Relaxed point defects in CoTi2Al3 (P-4m2)

Each is one defect in a periodic cell, named by the atoms that it adds and removes. Nearby atoms may have rearranged, and its site needn't be the most stable one. Unless it was free, the lattice is the bulk crystal's, which may come from another functional.

One Ti vacancy (Al60Co20Ti39), relaxed in r2SCAN:
119
Lattice="3.992 7.9841 0 -7.9841 3.992 0 -7.9841 11.9761 22.2866" pbc="T T T"
Co -1.985 1.997 0.013
Co -3.983 3.991 0.002
Co 0.003 3.979 0.036
Co -6 5.994 0.017
Co -1.995 5.988 0.008
Co 2.01 5.983 0.017
Co -3.994 7.997 0.036
Co -0.008 7.985 0.001
Co -2.005 9.98 0.013
Co -3.991 11.976 0.031
Ti -0.006 1.992 1.488
Al -5.963 3.992 1.527
Al -2.003 3.998 1.549
Ti -4.003 5.992 1.49
Ti 0.009 5.984 1.49
Al -1.991 7.979 1.549
Al 1.969 7.984 1.527
Ti -3.987 9.985 1.489
Ti -0.002 9.98 1.5
Al -5.988 7.985 1.572
Al -5.975 5.994 3.495
Al -1.997 5.988 3.473
Al -6.002 9.974 3.496
Al -1.978 9.982 3.494
Al 1.977 9.978 3.495
Ti -3.986 4.008 3.667
Ti -8.007 7.985 3.672
Ti -3.973 7.983 3.672
Ti -0.009 7.969 3.668
Al -3.992 10.035 5.472
Al -5.976 11.976 5.524
Al -2.009 11.976 5.523
Al -3.992 13.917 5.472
Al -1.993 3.985 5.58
Al -3.996 5.986 5.563
Al -5.988 7.984 5.564
Al -2 7.991 5.58
Al -7.981 9.982 5.563
Al 0 9.98 5.55
Ti -3.992 11.976 7.436
Ti -7.972 7.984 7.46
Ti -4.002 7.983 7.46
Ti -8 11.984 7.473
Ti 0.018 11.968 7.473
Al -5.986 5.977 7.654
Al -1.996 5.988 7.674
Al -5.989 9.991 7.653
Al -1.999 9.992 7.655
Al -5.985 13.959 7.655
Al -3.992 5.989 9.597
Al -7.983 9.979 9.597
Al -3.993 9.98 9.59
Al -7.984 13.972 9.599
Al -3.99 13.972 9.59
Ti -5.987 7.984 9.656
Ti -9.981 11.979 9.661
Ti -5.988 11.976 9.657
Ti -1.995 11.976 9.658
Ti -5.987 15.965 9.661
Co -7.981 7.983 11.133
Co -3.995 7.986 11.133
Co -9.979 9.98 11.133
Co -5.984 9.981 11.13
Co -1.999 9.982 11.131
Co -7.983 11.976 11.129
Co -3.992 11.976 11.128
Co -5.984 13.97 11.131
Co -1.999 13.972 11.13
Co -7.984 15.969 11.13
Ti -7.984 9.98 12.606
Ti -3.994 9.981 12.607
Ti -7.985 13.972 12.606
Ti -3.992 13.971 12.607
Ti -7.986 17.965 12.606
Al -5.989 7.985 12.668
Al -9.982 11.977 12.668
Al -5.989 11.976 12.668
Al -1.997 11.977 12.668
Al -5.989 15.968 12.668
Al -5.989 9.98 14.607
Al -9.981 13.972 14.605
Al -5.988 13.972 14.605
Al -9.981 17.964 14.606
Al -5.989 17.964 14.604
Ti -11.979 11.976 14.81
Ti -7.986 11.977 14.809
Ti -3.993 11.976 14.811
Ti -7.987 15.968 14.809
Ti -3.993 15.968 14.81
Al -7.985 9.98 16.709
Al -9.981 11.976 16.724
Al -5.988 11.976 16.724
Al -11.976 13.972 16.712
Al -7.984 13.972 16.71
Al -3.993 13.971 16.712
Al -9.98 15.968 16.726
Al -5.988 15.968 16.723
Al -7.984 17.965 16.712
Al -9.98 19.96 16.725
Ti -7.983 11.976 18.625
Ti -11.975 15.968 18.63
Ti -7.981 15.968 18.626
Ti -3.992 15.968 18.625
Ti -7.983 19.96 18.63
Al -13.972 13.972 18.827
Al -9.978 13.972 18.827
Al -5.986 13.972 18.827
Al -9.979 17.964 18.832
Al -5.988 17.963 18.827
Al -11.976 13.972 20.768
Al -7.982 13.97 20.764
Ti -13.975 15.968 20.825
Ti -9.968 15.967 20.828
Ti -5.987 15.968 20.832
Al -11.977 17.965 20.771
Al -7.982 17.963 20.77
Ti -9.99 19.961 20.827
Ti -5.983 19.96 20.826
Al -11.976 21.958 20.764

One Co vacancy (Al60Co19Ti40, net moment 2.8 μB), relaxed in r2SCAN:
119
Lattice="3.992 7.9841 0 -7.9841 3.992 0 -7.9841 11.9761 22.2866" pbc="T T T"
Co 0.007 3.984 0.021
Co -5.96 6.006 0.007
Co -1.995 5.988 0
Co 1.971 5.971 0.007
Co -3.998 7.993 0.022
Ti 0.001 1.879 1.347
Ti -3.996 10.098 1.348
Al -5.974 3.988 1.54
Al -1.988 3.982 1.533
Ti -3.984 5.98 1.472
Ti -0.011 5.996 1.472
Al -5.989 7.985 1.542
Al -2.006 7.995 1.533
Al 1.979 7.988 1.541
Ti -0.002 9.98 1.473
Al -5.993 5.983 3.437
Al -5.984 9.986 3.437
Al -2.009 9.988 3.445
Al 2.008 9.972 3.444
Al -1.996 5.988 3.459
Ti -7.982 7.971 3.645
Ti -3.998 7.997 3.645
Ti -3.994 11.976 3.649
Ti -3.984 3.986 3.664
Ti -0.012 7.99 3.664
Al -1.99 3.989 5.567
Al -7.981 5.987 5.552
Al -3.992 5.99 5.551
Al -5.988 7.984 5.559
Al -2.002 7.987 5.567
Al -7.984 9.978 5.551
Al -3.995 9.981 5.552
Al 0 9.98 5.557
Al -5.989 11.976 5.568
Al -1.995 11.976 5.568
Ti -7.98 7.985 7.468
Ti -3.992 7.983 7.468
Ti -7.983 11.974 7.468
Ti -3.99 11.976 7.468
Ti 0.002 11.977 7.468
Al -5.987 5.988 7.672
Al -1.995 5.988 7.671
Al -5.987 9.979 7.672
Al -1.995 9.98 7.673
Al -5.987 13.972 7.673
Al -3.99 5.988 9.608
Al -7.983 9.98 9.608
Al -3.991 9.98 9.607
Al -7.983 13.972 9.607
Al -3.991 13.972 9.607
Ti -5.987 7.984 9.671
Ti -9.979 11.975 9.67
Ti -5.987 11.976 9.67
Ti -1.994 11.976 9.67
Ti -5.987 15.968 9.671
Co -7.984 7.984 11.143
Co -3.991 7.984 11.144
Co -9.979 9.98 11.144
Co -5.987 9.98 11.143
Co -7.984 11.976 11.144
Co -3.992 11.977 11.144
Co -9.979 13.972 11.143
Co -5.987 13.972 11.143
Co -1.995 13.972 11.142
Co -7.983 15.968 11.144
Ti -7.986 9.98 12.617
Ti -3.994 9.98 12.615
Ti -7.986 13.973 12.617
Ti -3.993 13.972 12.616
Ti -7.986 17.965 12.617
Al -5.989 7.984 12.679
Al -9.981 11.977 12.68
Al -5.989 11.976 12.68
Al -1.997 11.976 12.679
Al -5.989 15.968 12.68
Al -5.989 9.98 14.615
Al -9.982 13.972 14.615
Al -5.989 13.972 14.614
Al -9.981 17.964 14.616
Al -5.989 17.964 14.614
Ti -11.979 11.978 14.818
Ti -7.986 11.976 14.818
Ti -3.994 11.974 14.818
Ti -7.988 15.969 14.818
Ti -3.992 15.967 14.818
Al -9.979 11.979 16.734
Al -5.99 11.973 16.734
Al -11.977 13.972 16.727
Al -7.985 13.973 16.719
Al -3.996 13.966 16.719
Al -9.983 15.968 16.735
Al -5.988 15.968 16.73
Al -7.982 17.97 16.719
Al -3.993 17.963 16.719
Al -9.979 19.96 16.736
Ti -7.983 11.976 18.637
Ti -11.988 15.964 18.642
Ti -7.977 15.978 18.622
Ti -3.997 15.958 18.622
Ti -7.97 19.964 18.641
Al -13.977 13.976 18.849
Al -5.996 13.959 18.842
Al -9.98 17.964 18.827
Al -5.979 17.976 18.842
Al -9.974 13.967 18.85
Al -11.975 13.972 20.745
Al -7.979 13.988 20.746
Al -11.979 21.941 20.746
Ti -9.971 15.978 20.815
Ti -5.987 15.968 20.814
Al -11.986 17.955 20.754
Al -7.973 17.973 20.754
Ti -9.987 19.95 20.815
Ti -14.088 15.966 20.939
Ti -5.87 19.963 20.939
Co -9.997 13.999 22.279
Co -11.984 15.962 22.267
Co -7.976 19.967 22.266
Co -9.961 21.93 22.279

One Al vacancy (Al59Co20Ti40, net moment 1.4 μB), relaxed in r2SCAN:
119
Lattice="3.992 7.9841 0 -7.9841 3.992 0 -7.9841 11.9761 22.2866" pbc="T T T"
Co -1.993 1.996 0.011
Co -3.991 3.992 0.002
Co 0.001 3.989 0.014
Co -5.989 5.989 0.011
Co -1.996 5.989 0
Co 1.997 5.989 0.004
Co -3.989 7.987 0.006
Co -0.002 7.982 0.006
Co -1.994 9.98 0.001
Co -3.992 11.98 0.014
Ti 0 1.996 1.505
Al -5.979 3.992 1.536
Al -2.006 3.993 1.536
Ti -3.991 5.99 1.478
Ti -0.004 5.982 1.479
Al -5.98 7.986 1.536
Al -1.997 7.984 1.543
Al 1.987 7.983 1.536
Ti -3.989 9.987 1.479
Ti -0.003 9.979 1.478
Al -5.996 5.988 3.481
Al -2.004 5.99 3.478
Al -5.989 9.98 3.476
Al -1.989 9.977 3.479
Al 2.002 9.98 3.481
Ti -7.984 7.99 3.639
Ti -3.993 11.969 3.639
Ti -3.994 3.992 3.675
Ti -4.001 7.988 3.678
Ti 0.006 7.98 3.677
Al -1.965 3.951 5.584
Al -3.974 5.981 5.566
Al -6.017 7.937 5.584
Al -1.996 7.984 5.578
Al -7.972 9.967 5.569
Al -4.005 9.993 5.569
Al -0.019 9.986 5.566
Al -5.96 12.023 5.584
Al -2.027 12.016 5.584
Ti -7.981 8.02 7.489
Ti -3.993 7.987 7.468
Ti -3.995 11.939 7.489
Ti -7.981 11.972 7.469
Ti 0.001 11.976 7.47
Al -5.995 5.987 7.66
Al -1.996 5.989 7.669
Al -5.988 9.98 7.668
Al -1.995 9.978 7.669
Al -5.98 13.972 7.659
Al -3.997 5.991 9.599
Al -7.985 9.981 9.611
Al -3.99 9.979 9.611
Al -7.978 13.969 9.599
Al -3.992 13.972 9.574
Ti -5.988 7.994 9.667
Ti -9.979 11.976 9.669
Ti -5.987 11.966 9.667
Ti -1.992 11.963 9.666
Ti -5.991 15.98 9.666
Co -3.992 7.986 11.139
Co -9.984 9.981 11.141
Co -5.987 9.98 11.144
Co -7.984 11.974 11.139
Co -3.99 11.983 11.129
Co -9.975 13.971 11.141
Co -5.983 13.972 11.126
Co -2 13.972 11.125
Co -7.984 15.968 11.137
Co -3.993 15.962 11.13
Ti -7.986 9.977 12.612
Ti -3.992 9.984 12.612
Ti -7.981 13.974 12.609
Ti -3.993 13.972 12.606
Ti -7.989 17.963 12.609
Al -5.99 7.982 12.671
Al -9.981 11.976 12.675
Al -5.987 11.978 12.671
Al -1.998 11.978 12.671
Al -5.988 15.967 12.671
Al -5.989 9.98 14.605
Al -9.98 13.973 14.605
Al -5.988 13.972 14.608
Al -9.982 17.964 14.609
Al -5.989 17.963 14.605
Ti -11.979 11.976 14.81
Ti -7.985 11.976 14.81
Ti -3.993 11.976 14.811
Ti -7.986 15.968 14.81
Ti -3.993 15.968 14.81
Al -7.984 9.98 16.708
Al -9.98 11.976 16.722
Al -5.988 11.976 16.723
Al -11.976 13.972 16.708
Al -7.984 13.972 16.707
Al -3.992 13.972 16.709
Al -9.98 15.968 16.723
Al -5.988 15.968 16.722
Al -7.984 17.964 16.708
Al -9.98 19.96 16.723
Ti -7.984 11.977 18.621
Ti -11.975 15.968 18.622
Ti -7.982 15.967 18.622
Ti -3.992 15.968 18.622
Ti -7.982 19.961 18.622
Al -13.972 13.973 18.825
Al -9.979 13.972 18.823
Al -5.988 13.972 18.822
Al -9.978 17.963 18.825
Al -5.987 17.964 18.825
Al -11.974 13.972 20.759
Al -7.983 13.972 20.764
Ti -13.972 15.97 20.821
Ti -9.979 15.966 20.822
Ti -5.986 15.965 20.822
Al -11.977 17.964 20.758
Al -7.982 17.962 20.759
Ti -9.979 19.96 20.819
Ti -5.988 19.963 20.823
Al -11.976 21.959 20.759
